Relaxed structures from a DFT study of gaseous GaH(NH2); name: amidohydridogallium

They can include metastable forms and fragments. An ion may have rearranged or come apart. Learned potentials proposed many of the starting structures.

The neutral form of GaH(NH2) (1 Ga, 3 H and 1 N atoms, doublet), relaxed in ωB97X-D3(BJ):
5
pbc="F F F"
Ga 0.918 -0.277 -0.74
H 0.196 -0.98 -1.971
N -0.149 0.301 0.625
H -1.152 0.199 0.63
H 0.187 0.758 1.456

The cation of GaH(NH2) (1 Ga, 3 H and 1 N atoms, charge +1, singlet), relaxed in ωB97X-D3(BJ):
5
pbc="F F F"
Ga -0.72 -0.066 0.64
H -1.844 -0.169 1.639
N 0.577 0.053 -0.513
H 0.926 -0.734 -1.044
H 1.061 0.916 -0.721

The anion of GaH(NH2) (1 Ga, 3 H and 1 N atoms, charge -1, singlet), relaxed in ωB97X-D3(BJ):
5
pbc="F F F"
Ga 1.272 0.06 -0.593
H 0.401 -0.736 -1.847
N -0.261 0.197 0.574
H -1.192 -0.141 0.375
H -0.22 0.619 1.49
